Relaxed surfaces of Zn3Se2Te (P3m1)

Miller indices refer to the conventional cell with roughly a = 4.1 Å, c = 10.1 Å. A slab's termination, or an adsorbate's site, needn't be the most stable one. Unless it was free, the lattice is the bulk crystal's, which may come from another functional.

A (11-20) slab (10 Se, 5 Te and 15 Zn atoms), relaxed in r2SCAN+rVV10:
30
Lattice="7.0967 0 0 0 10.0229 0 0 0 22.4546" pbc="T T F"
Te 4.666 9.002 6.706
Se 0.002 2.449 7.078
Se 2.377 5.608 7.111
Zn 6.808 0.125 7.481
Zn 2.117 3.334 7.741
Zn 4.477 6.612 7.674
Zn 3.693 9.859 8.988
Te 1.26 8.951 9.118
Se 3.674 2.287 9.228
Zn 6.013 3.117 9.151
Se 5.998 5.577 9.229
Zn 1.275 6.318 9.16
Se 0.081 2.367 11.227
Zn 2.459 3.075 11.227
Se 2.433 5.548 11.227
Zn 4.793 6.341 11.227
Te 4.782 8.974 11.227
Zn 0.107 9.941 11.227
Se 3.674 2.287 13.226
Se 5.998 5.577 13.225
Zn 6.013 3.117 13.304
Zn 1.275 6.318 13.295
Te 1.26 8.951 13.336
Zn 3.693 9.859 13.466
Zn 2.117 3.334 14.714
Zn 4.477 6.612 14.781
Zn 6.808 0.125 14.974
Se 2.377 5.608 15.344
Se 0.002 2.449 15.377
Te 4.666 9.002 15.749

A (01-14) slab (10 Se, 5 Te and 15 Zn atoms), relaxed in r2SCAN+rVV10 with the first 6 atoms held:
30
Lattice="4.0973 0 0 0 17.3757 0 0 0 22.6835" pbc="T T F"
Zn 0 5.784 11.224
Se 2.049 10.086 11.283
Te 2.049 4.239 11.361
Zn 0 11.486 11.351
Se 2.049 15.797 11.398
Zn 0 17.201 11.46
Te 2.049 15.377 6.901
Se 2.049 4.325 7.138
Se 2.049 10.078 7.242
Zn 0 16.698 7.597
Zn 0 5.394 7.786
Zn 0 11.156 7.883
Zn 2.049 2.888 9.095
Te 0 1.275 9.239
Zn 2.049 8.677 9.228
Se 0 7.276 9.28
Zn 2.049 14.378 9.333
Se 0 12.985 9.434
Se 0 13.001 13.288
Se 0 1.291 13.427
Te 0 7.224 13.417
Zn 2.049 14.378 13.414
Zn 2.049 2.696 13.544
Zn 2.049 8.845 13.454
Zn 0 16.758 14.889
Zn 0 5.146 14.952
Zn 0 11.337 14.975
Se 2.049 15.66 15.481
Se 2.049 4.034 15.565
Te 2.049 10.089 15.772

A (01-13) slab (10 Se, 5 Te and 15 Zn atoms), relaxed in r2SCAN+rVV10 with the first 10 atoms held:
30
Lattice="4.0973 0 0 -2.0486 14.6211 0 0 0 25.7722" pbc="T T F"
Se 2.049 4.236 11.081
Zn 0 5.613 11.345
Se 2.049 9.874 11.995
Zn 0 11.256 12.252
Te 0 1.019 12.773
Zn 2.049 2.568 12.853
Se 0 6.82 13.514
Zn 2.049 8.196 13.777
Se 0 12.458 14.427
Zn 2.049 13.84 14.685
Se 2.049 4.804 7.126
Te 2.049 10.137 7.513
Zn 0 5.725 7.898
Zn 0 11.338 8.407
Se 0 1.694 8.566
Zn 2.049 2.993 8.804
Se 0 7.373 9.691
Zn 2.049 8.742 9.722
Zn 0 0.058 10.249
Te 0 13.039 10.314
Te 2.049 3.757 15.23
Zn 0 5.381 15.512
Se 2.049 9.436 15.907
Zn 0 10.771 16.19
Zn 2.049 1.581 16.489
Se 0 0.365 16.953
Zn 2.049 7.578 17.372
Te 0 6.237 18.005
Zn 2.049 12.817 18.039
Se 0 11.694 18.475

A (11-21) slab (12 Se, 6 Te and 18 Zn atoms), relaxed in r2SCAN+rVV10 with the first 14 atoms held:
36
Lattice="7.0967 0 0 3.5484 10.2302 0 0 0 25.777" pbc="T T F"
Zn 8.28 5.011 10.618
Te 8.28 7.584 11.144
Zn 3.548 8.568 11.345
Se 7.097 0.721 11.833
Zn 2.366 1.458 11.983
Se 2.366 3.856 12.473
Zn 4.731 4.601 12.626
Te 4.731 7.174 13.151
Zn 7.097 8.157 13.352
Se 3.548 0.311 13.84
Zn 5.914 1.047 13.99
Se 5.914 3.446 14.481
Zn 8.28 4.191 14.633
Te 8.28 6.763 15.159
Te 8.065 8.583 6.636
Zn 10.126 9.51 7.629
Se 7.047 1.622 7.828
Se 2.247 4.653 8.472
Zn 2.062 2.284 8.667
Zn 7.234 8.802 8.988
Te 4.704 8.036 9.054
Zn 4.308 5.498 9.225
Se 3.588 0.954 9.942
Zn 5.883 1.839 9.909
Se 5.911 4.234 10.548
Zn 3.653 7.564 15.479
Se 3.573 10.063 15.796
Zn 2.413 0.557 15.955
Se 2.53 3.037 16.343
Zn 4.93 4.035 16.662
Zn 6.752 7.566 17.032
Zn 5.5 0.482 17.42
Te 4.575 6.396 17.641
Zn 7.804 2.858 17.668
Se 6.954 9.765 17.936
Se 5.759 2.601 18.569
